Relaxed structures from a DFT study of these cases:
- Cl in place of one Mo atom in the top plane of the stepped Mo(321) surface
- Cl in place of one Mo atom 0.7 Å below the stepped Mo(321) surface
- Cl in place of one Mo atom 2.3 Å below the stepped Mo(321) surface
- Cl in place of one Mo atom 4.0 Å below the stepped Mo(321) surface

They can include metastable forms, forms that only their symmetry keeps from distorting, and reference structures, such as a clean host or a free molecule. Many lattices were held, and may come from another functional. Learned potentials proposed many of the starting structures, and made any amorphous part.

A slab (1 Cl and 38 Mo atoms), relaxed in rev-vdW-DF2 with the first 12 atoms held:
39
Lattice="8.1806 0 0 -3.6358 6.802 0 0 0 23.6" pbc="T T F"
Mo 0.909 1.943 5.5
Mo 3.636 1.943 5.5
Mo 6.363 1.943 5.5
Mo 0 4.373 6.341
Mo 2.727 4.373 6.341
Mo 5.454 4.373 6.341
Mo 0 0 7.183
Mo 2.727 0 7.183
Mo 5.454 0 7.183
Mo -0.909 2.429 8.025
Mo 1.818 2.429 8.025
Mo 4.545 2.429 8.025
Mo -1.848 4.84 8.818
Mo 0.874 4.847 8.804
Mo 3.611 4.838 8.801
Mo 0.879 0.465 9.679
Mo 3.609 0.472 9.684
Mo 6.335 0.468 9.682
Mo -0.005 2.905 10.529
Mo 2.714 2.914 10.524
Mo 5.455 2.91 10.538
Mo -0.911 5.335 11.391
Mo 1.83 5.332 11.358
Mo 4.548 5.349 11.375
Mo 4.53 0.928 12.192
Mo 1.812 0.981 12.221
Mo 7.274 0.964 12.252
Mo 3.645 3.372 13.026
Mo 6.353 3.37 13.036
Mo 0.874 3.407 13.099
Mo -0.032 5.836 13.843
Mo -2.786 5.794 13.886
Mo 2.705 5.789 13.914
Mo -0.055 1.446 14.633
Mo 2.675 1.447 14.605
Mo 5.381 1.392 14.638
Mo 4.502 3.842 15.371
Mo 1.961 3.867 15.389
Cl 6.477 2.485 16.581

A slab (1 Cl and 38 Mo atoms), relaxed in rev-vdW-DF2 with the first 12 atoms held:
39
Lattice="8.1806 0 0 -3.6358 6.802 0 0 0 23.6" pbc="T T F"
Mo 0.909 1.943 5.5
Mo 3.636 1.943 5.5
Mo 6.363 1.943 5.5
Mo 0 4.373 6.341
Mo 2.727 4.373 6.341
Mo 5.454 4.373 6.341
Mo 0 0 7.183
Mo 2.727 0 7.183
Mo 5.454 0 7.183
Mo -0.909 2.429 8.025
Mo 1.818 2.429 8.025
Mo 4.545 2.429 8.025
Mo -1.849 4.842 8.812
Mo 0.874 4.849 8.808
Mo 3.606 4.837 8.803
Mo 0.876 0.46 9.673
Mo 3.606 0.469 9.68
Mo 6.329 0.47 9.69
Mo -0.011 2.906 10.514
Mo 2.715 2.905 10.519
Mo 5.453 2.913 10.541
Mo -0.91 5.337 11.392
Mo 1.828 5.339 11.364
Mo 4.546 5.348 11.371
Mo 4.544 0.948 12.235
Mo 1.809 0.965 12.214
Mo 7.28 0.96 12.227
Mo 3.638 3.403 13.029
Mo 0.872 3.393 13.064
Mo 6.358 3.364 13.065
Mo -2.783 5.804 13.879
Mo -0.029 5.794 13.868
Mo 2.694 5.807 13.905
Mo 2.69 1.411 14.572
Mo 5.391 1.441 14.608
Mo -0.053 1.433 14.668
Mo 4.42 3.857 15.349
Mo 1.827 3.75 15.37
Cl -0.012 2.909 16.764

A slab (1 Cl and 38 Mo atoms), relaxed in rev-vdW-DF2 with the first 12 atoms held:
39
Lattice="8.1806 0 0 -3.6358 6.802 0 0 0 23.6" pbc="T T F"
Mo 0.909 1.943 5.5
Mo 3.636 1.943 5.5
Mo 6.363 1.943 5.5
Mo 0 4.373 6.341
Mo 2.727 4.373 6.341
Mo 5.454 4.373 6.341
Mo 0 0 7.183
Mo 2.727 0 7.183
Mo 5.454 0 7.183
Mo -0.909 2.429 8.025
Mo 1.818 2.429 8.025
Mo 4.545 2.429 8.025
Mo -1.849 4.848 8.796
Mo 0.875 4.847 8.811
Mo 3.596 4.851 8.812
Mo 0.884 0.466 9.679
Mo 3.61 0.467 9.686
Mo 6.344 0.477 9.692
Mo -0.018 2.9 10.526
Mo 2.714 2.909 10.509
Mo 5.437 2.911 10.513
Mo -0.906 5.344 11.381
Mo 1.815 5.343 11.382
Mo 4.556 5.342 11.362
Mo 1.811 0.971 12.245
Mo 4.542 0.975 12.227
Mo 7.297 0.937 12.268
Mo 0.918 3.393 13.028
Mo 3.633 3.398 13.035
Mo 6.372 3.364 13.032
Mo 2.689 5.869 13.84
Mo -2.76 5.777 13.882
Mo -0.086 5.785 13.964
Mo 2.662 1.405 14.645
Mo 5.286 1.429 14.622
Mo -0.981 3.759 15.306
Mo 1.842 3.873 15.295
Mo 4.515 3.88 15.356
Cl 0.693 2.001 16.455

A slab (1 Cl and 38 Mo atoms), relaxed in rev-vdW-DF2 with the first 12 atoms held:
39
Lattice="8.1806 0 0 -3.6358 6.802 0 0 0 23.6" pbc="T T F"
Mo 0.909 1.943 5.5
Mo 3.636 1.943 5.5
Mo 6.363 1.943 5.5
Mo 0 4.373 6.341
Mo 2.727 4.373 6.341
Mo 5.454 4.373 6.341
Mo 0 0 7.183
Mo 2.727 0 7.183
Mo 5.454 0 7.183
Mo -0.909 2.429 8.025
Mo 1.818 2.429 8.025
Mo 4.545 2.429 8.025
Mo -1.849 4.849 8.801
Mo 0.874 4.849 8.809
Mo 3.597 4.852 8.814
Mo 0.885 0.466 9.674
Mo 3.615 0.466 9.684
Mo 6.348 0.475 9.692
Mo -0.02 2.902 10.521
Mo 2.714 2.916 10.507
Mo 5.437 2.92 10.511
Mo -0.918 5.344 11.382
Mo 1.811 5.334 11.391
Mo 4.552 5.348 11.379
Mo 7.288 0.945 12.238
Mo 1.813 0.979 12.224
Mo 4.556 0.981 12.215
Mo 0.915 3.35 13.047
Mo -1.798 3.379 13.031
Mo 3.655 3.406 13.02
Mo -0.081 5.792 13.917
Mo 2.637 5.818 13.854
Mo -2.79 5.852 13.979
Mo 2.695 1.412 14.633
Mo 5.334 1.435 14.609
Mo 1.759 3.838 15.311
Mo 4.521 3.844 15.33
Mo -0.946 3.853 15.302
Cl 0.805 0.662 15.991

A slab (1 Cl and 38 Mo atoms), relaxed in rev-vdW-DF2 with the first 12 atoms held:
39
Lattice="8.1806 0 0 -3.6358 6.802 0 0 0 23.6" pbc="T T F"
Mo 0.909 1.943 5.5
Mo 3.636 1.943 5.5
Mo 6.363 1.943 5.5
Mo 0 4.373 6.341
Mo 2.727 4.373 6.341
Mo 5.454 4.373 6.341
Mo 0 0 7.183
Mo 2.727 0 7.183
Mo 5.454 0 7.183
Mo -0.909 2.429 8.025
Mo 1.818 2.429 8.025
Mo 4.545 2.429 8.025
Mo -1.849 4.847 8.803
Mo 0.876 4.847 8.806
Mo 3.598 4.853 8.811
Mo 0.883 0.465 9.681
Mo 3.611 0.47 9.691
Mo 6.347 0.473 9.693
Mo -0.022 2.901 10.526
Mo 2.71 2.913 10.506
Mo 5.437 2.915 10.52
Mo -0.906 5.341 11.369
Mo 1.816 5.338 11.377
Mo 4.547 5.345 11.376
Mo 1.803 0.978 12.239
Mo 4.548 0.967 12.183
Mo 7.293 0.952 12.269
Mo 0.905 3.39 13.048
Mo 3.632 3.383 13.033
Mo 6.372 3.373 13.04
Mo -2.769 5.772 13.875
Mo 2.654 5.838 13.878
Mo -0.057 5.852 13.916
Mo 2.726 1.451 14.602
Mo 5.329 1.413 14.651
Mo -0.862 3.826 15.286
Mo 1.773 3.866 15.348
Mo 4.417 3.934 15.37
Cl 5.86 2.544 16.944

A slab (1 Cl and 38 Mo atoms), relaxed in rev-vdW-DF2 with the first 12 atoms held:
39
Lattice="8.1806 0 0 -3.6358 6.802 0 0 0 23.6" pbc="T T F"
Mo 0.909 1.943 5.5
Mo 3.636 1.943 5.5
Mo 6.363 1.943 5.5
Mo 0 4.373 6.341
Mo 2.727 4.373 6.341
Mo 5.454 4.373 6.341
Mo 0 0 7.183
Mo 2.727 0 7.183
Mo 5.454 0 7.183
Mo -0.909 2.429 8.025
Mo 1.818 2.429 8.025
Mo 4.545 2.429 8.025
Mo -1.859 4.843 8.816
Mo 0.874 4.855 8.801
Mo 3.592 4.85 8.803
Mo 0.886 0.451 9.678
Mo 3.596 0.462 9.679
Mo 6.323 0.474 9.686
Mo 0.025 2.893 10.445
Mo 2.723 2.904 10.513
Mo 5.435 2.908 10.508
Mo -0.92 5.312 11.397
Mo 1.805 5.349 11.366
Mo 4.496 5.369 11.359
Mo 1.808 0.938 12.229
Mo 4.517 0.94 12.239
Mo 7.257 1.001 12.247
Cl -1.476 3.409 12.876
Mo 3.654 3.395 13.032
Mo 0.95 3.364 13.065
Mo -2.782 5.832 13.903
Mo 2.699 5.801 13.907
Mo -0.003 5.858 13.993
Mo 5.343 1.372 14.617
Mo -0.016 1.297 14.728
Mo 2.636 1.447 14.676
Mo -0.907 3.781 15.163
Mo 4.445 3.8 15.315
Mo 1.771 3.797 15.422

A slab (1 Cl and 38 Mo atoms), relaxed in rev-vdW-DF2 with the first 12 atoms held:
39
Lattice="8.1806 0 0 -3.6358 6.802 0 0 0 23.6" pbc="T T F"
Mo 0.909 1.943 5.5
Mo 3.636 1.943 5.5
Mo 6.363 1.943 5.5
Mo 0 4.373 6.341
Mo 2.727 4.373 6.341
Mo 5.454 4.373 6.341
Mo 0 0 7.183
Mo 2.727 0 7.183
Mo 5.454 0 7.183
Mo -0.909 2.429 8.025
Mo 1.818 2.429 8.025
Mo 4.545 2.429 8.025
Mo -1.856 4.838 8.823
Mo 0.872 4.849 8.804
Mo 3.589 4.85 8.795
Mo 0.887 0.454 9.67
Mo 3.6 0.458 9.675
Mo 6.325 0.473 9.686
Mo 0.005 2.874 10.487
Mo 2.727 2.905 10.51
Mo 5.436 2.908 10.504
Mo 4.488 5.369 11.339
Mo -0.912 5.32 11.386
Mo 1.794 5.34 11.366
Mo 1.823 0.942 12.225
Mo 4.546 0.961 12.219
Mo 7.288 0.966 12.219
Mo 0.936 3.375 13.04
Mo 3.613 3.395 13.042
Cl -1.666 3.754 13.125
Mo -2.793 5.795 13.879
Mo 2.721 5.837 13.925
Mo 0.068 5.876 14
Mo 5.35 1.43 14.605
Mo -0.054 1.381 14.654
Mo 2.658 1.41 14.656
Mo -0.816 3.803 15.316
Mo 1.759 3.799 15.433
Mo 4.365 3.777 15.364

A slab (1 Cl and 38 Mo atoms), relaxed in rev-vdW-DF2 with the first 12 atoms held:
39
Lattice="8.1806 0 0 -3.6358 6.802 0 0 0 23.6" pbc="T T F"
Mo 0.909 1.943 5.5
Mo 3.636 1.943 5.5
Mo 6.363 1.943 5.5
Mo 0 4.373 6.341
Mo 2.727 4.373 6.341
Mo 5.454 4.373 6.341
Mo 0 0 7.183
Mo 2.727 0 7.183
Mo 5.454 0 7.183
Mo -0.909 2.429 8.025
Mo 1.818 2.429 8.025
Mo 4.545 2.429 8.025
Mo -1.845 4.829 8.765
Mo 0.879 4.846 8.812
Mo 3.595 4.839 8.797
Mo 0.878 0.455 9.683
Mo 3.603 0.472 9.674
Mo 6.291 0.483 9.663
Mo -0.025 2.904 10.519
Mo 2.718 2.928 10.52
Mo 5.454 2.91 10.523
Mo -0.885 5.333 11.368
Mo 1.797 5.353 11.385
Cl 4.801 5.63 11.556
Mo 7.284 0.931 12.241
Mo 1.867 1.027 12.241
Mo 4.567 0.966 12.231
Mo 6.388 3.34 13.076
Mo 0.912 3.419 13.061
Mo 3.636 3.397 13.067
Mo -2.747 5.826 13.881
Mo -0.035 5.826 13.943
Mo 2.635 5.818 13.983
Mo 2.679 1.476 14.642
Mo 5.377 1.419 14.673
Mo -0.061 1.452 14.653
Mo 1.751 3.842 15.414
Mo -0.965 3.865 15.398
Mo 4.53 3.865 15.361

A slab (1 Cl and 38 Mo atoms), relaxed in rev-vdW-DF2 with the first 12 atoms held:
39
Lattice="8.1806 0 0 -3.6358 6.802 0 0 0 23.6" pbc="T T F"
Mo 0.909 1.943 5.5
Mo 3.636 1.943 5.5
Mo 6.363 1.943 5.5
Mo 0 4.373 6.341
Mo 2.727 4.373 6.341
Mo 5.454 4.373 6.341
Mo 0 0 7.183
Mo 2.727 0 7.183
Mo 5.454 0 7.183
Mo -0.909 2.429 8.025
Mo 1.818 2.429 8.025
Mo 4.545 2.429 8.025
Mo -1.817 4.821 8.786
Mo 0.878 4.846 8.81
Mo 3.601 4.822 8.806
Mo 0.88 0.448 9.701
Mo 3.589 0.454 9.687
Mo 6.273 0.534 9.654
Mo -0.029 2.913 10.538
Mo 2.688 2.853 10.528
Mo 5.427 2.913 10.516
Cl 4.233 5.638 11.117
Mo 1.785 5.344 11.405
Mo -0.899 5.353 11.386
Mo 4.56 0.983 12.248
Mo 1.847 0.957 12.273
Mo 7.286 0.956 12.266
Mo -1.828 3.42 13.059
Mo 0.899 3.41 13.072
Mo 3.609 3.412 13.06
Mo -2.737 5.869 13.929
Mo -0.037 5.828 13.95
Mo 2.67 5.816 14.009
Mo -0.081 1.458 14.66
Mo 2.692 1.493 14.654
Mo 5.386 1.456 14.662
Mo -0.967 3.879 15.396
Mo 1.77 3.851 15.425
Mo 4.514 3.887 15.364
